Relaxed structures: Pm-3m AuZn(110) on P63/m PrBr3(10-10)

5 cells of AuZn(110) on 2 of PrBr3(10-10), with [1-10] along [0001]; the film is strained by +1.1% and +0.0% in the plane and −0.5% along its normal. The learned potential PET-MAD placed the film on the substrate, for up to three pairs of terminations. DFT then relaxed up to 6 Å on each side of the interface, with the rest of the substrate held and the rest of the film rigid, and the same atoms of each slab alone.

The interface (30 Au, 36 Br, 12 Pr and 30 Zn atoms), relaxed in r2SCAN+rVV10:
108
Lattice="4.4416 0 0 0 15.8687 0 0 0 46.08" pbc="T T F"
Br 1.114 4.937 6.533
Br 1.114 12.871 6.533
Br 1.115 1.821 8.025
Br 1.115 9.755 8.025
Pr 3.337 3.993 8.337
Pr 3.337 11.927 8.337
Br 3.334 7.062 8.656
Br 3.334 14.996 8.656
Br 1.113 4.796 10.317
Br 1.113 12.731 10.317
Pr 1.11 7.913 10.618
Pr 1.11 15.848 10.618
Br 3.33 2.075 10.857
Br 3.33 10.009 10.857
Br 3.331 6.673 12.352
Br 3.331 14.608 12.352
Br 1.11 1.261 13.534
Br 1.11 9.195 13.534
Br 1.11 5.832 14.991
Br 1.11 13.767 14.991
Pr 3.331 0 15.233
Pr 3.331 7.934 15.233
Br 3.331 3.126 15.582
Br 3.331 11.06 15.582
Br 1.11 0.841 17.175
Br 1.11 8.776 17.175
Pr 1.11 3.967 17.524
Pr 1.11 11.902 17.524
Br 3.331 6.069 17.766
Br 3.331 14.004 17.766
Br 3.331 2.706 19.223
Br 3.331 10.641 19.223
Br 1.11 5.228 20.405
Br 1.11 13.162 20.405
Br 1.112 9.847 21.862
Br 1.112 1.875 21.958
Pr 3.333 3.973 22.115
Pr 3.333 11.948 22.135
Br 3.334 7.121 22.337
Br 3.336 15.064 22.565
Br 1.113 4.829 24.025
Br 1.113 12.751 24.07
Pr 1.114 7.955 24.286
Pr 1.116 0.029 24.561
Br 3.334 10.051 24.679
Br 3.336 2.117 24.798
Br 3.336 6.761 25.909
Br 3.338 14.496 26.132
Au 1.125 1.396 28.035
Au 1.129 10.081 28.016
Zn 3.346 2.83 28.149
Zn 3.345 0.048 28.272
Zn 3.349 11.512 28.258
Zn 3.349 8.782 28.39
Au 1.128 12.89 28.523
Au 1.127 4.263 28.57
Zn 3.348 5.688 28.609
Au 1.127 7.257 28.699
Zn 1.13 15.236 29.835
Au 3.349 13.736 30.347
Zn 1.137 2.412 30.602
Au 3.356 3.934 30.748
Au 3.35 7.423 30.749
Zn 1.129 9.057 30.664
Au 3.359 0.86 30.764
Zn 1.133 5.66 30.791
Au 3.351 10.525 30.816
Zn 1.129 12.004 30.862
Au 1.143 0.848 32.807
Zn 3.365 12.222 32.835
Au 1.145 13.75 32.78
Zn 3.365 15.152 32.849
Zn 3.364 2.462 32.95
Au 1.144 4.046 32.904
Zn 3.364 5.681 32.859
Au 1.143 7.308 32.864
Zn 3.366 8.884 32.956
Au 1.146 10.469 33.005
Au 3.369 0.94 35.097
Zn 1.148 2.527 35.097
Au 3.369 4.114 35.097
Zn 1.148 5.7 35.097
Au 3.369 7.287 35.097
Zn 1.148 8.874 35.097
Au 3.369 10.461 35.097
Zn 1.148 12.048 35.097
Au 3.369 13.635 35.097
Zn 1.148 15.222 35.097
Au 1.146 0.941 37.265
Zn 3.367 2.527 37.297
Au 1.146 4.114 37.265
Zn 3.367 5.701 37.297
Au 1.146 7.288 37.265
Zn 3.367 8.875 37.297
Au 1.146 10.462 37.265
Zn 3.367 12.048 37.297
Au 1.146 13.636 37.265
Zn 3.367 15.222 37.297
Au 3.364 0.938 39.461
Au 3.364 4.111 39.461
Au 3.364 7.285 39.461
Au 3.364 10.459 39.461
Au 3.364 13.633 39.461
Zn 1.143 2.525 39.551
Zn 1.143 5.698 39.551
Zn 1.143 8.872 39.551
Zn 1.143 12.046 39.551
Zn 1.143 15.219 39.551

The strained slab of Pm-3m AuZn(110) alone (30 Au and 30 Zn atoms), relaxed in r2SCAN+rVV10:
60
Lattice="4.4416 0 0 0 15.8687 0 0 0 25.6" pbc="T T F"
Zn 3.367 2.551 7.213
Zn 3.369 5.724 7.212
Zn 3.369 8.889 7.217
Zn 3.368 12.073 7.218
Zn 3.367 15.242 7.22
Au 1.146 0.969 7.299
Au 1.147 4.135 7.295
Au 1.149 7.307 7.294
Au 1.147 10.481 7.303
Au 1.147 13.655 7.297
Zn 1.153 5.722 9.446
Zn 1.153 8.89 9.448
Zn 1.155 12.071 9.449
Zn 1.155 15.244 9.443
Au 3.375 0.963 9.53
Zn 1.154 2.552 9.45
Au 3.374 4.138 9.529
Au 3.375 7.306 9.535
Au 3.375 10.482 9.526
Au 3.377 13.658 9.537
Au 1.16 0.96 11.675
Zn 3.382 2.549 11.711
Au 1.164 4.135 11.678
Zn 3.388 5.72 11.713
Au 1.17 7.308 11.68
Zn 3.391 8.898 11.712
Au 1.169 10.482 11.674
Zn 3.387 12.066 11.713
Au 1.164 13.658 11.678
Zn 3.382 15.246 11.713
Au 3.411 0.962 13.894
Zn 1.191 2.549 13.894
Au 3.411 4.136 13.894
Zn 1.191 5.723 13.894
Au 3.411 7.309 13.894
Zn 1.191 8.896 13.894
Au 3.411 10.483 13.894
Zn 1.191 12.07 13.894
Au 3.411 13.657 13.894
Zn 1.191 15.244 13.894
Au 1.188 0.963 16.062
Zn 3.41 2.549 16.094
Au 1.188 4.136 16.062
Zn 3.41 5.723 16.094
Au 1.188 7.31 16.062
Zn 3.41 8.897 16.094
Au 1.188 10.484 16.062
Zn 3.41 12.07 16.094
Au 1.188 13.658 16.062
Zn 3.41 15.244 16.094
Au 3.407 0.96 18.258
Zn 1.186 2.547 18.348
Au 3.407 4.133 18.258
Zn 1.186 5.72 18.348
Au 3.407 7.307 18.258
Zn 1.186 8.894 18.348
Au 3.407 10.481 18.258
Zn 1.186 12.068 18.348
Au 3.407 13.655 18.258
Zn 1.186 15.242 18.348
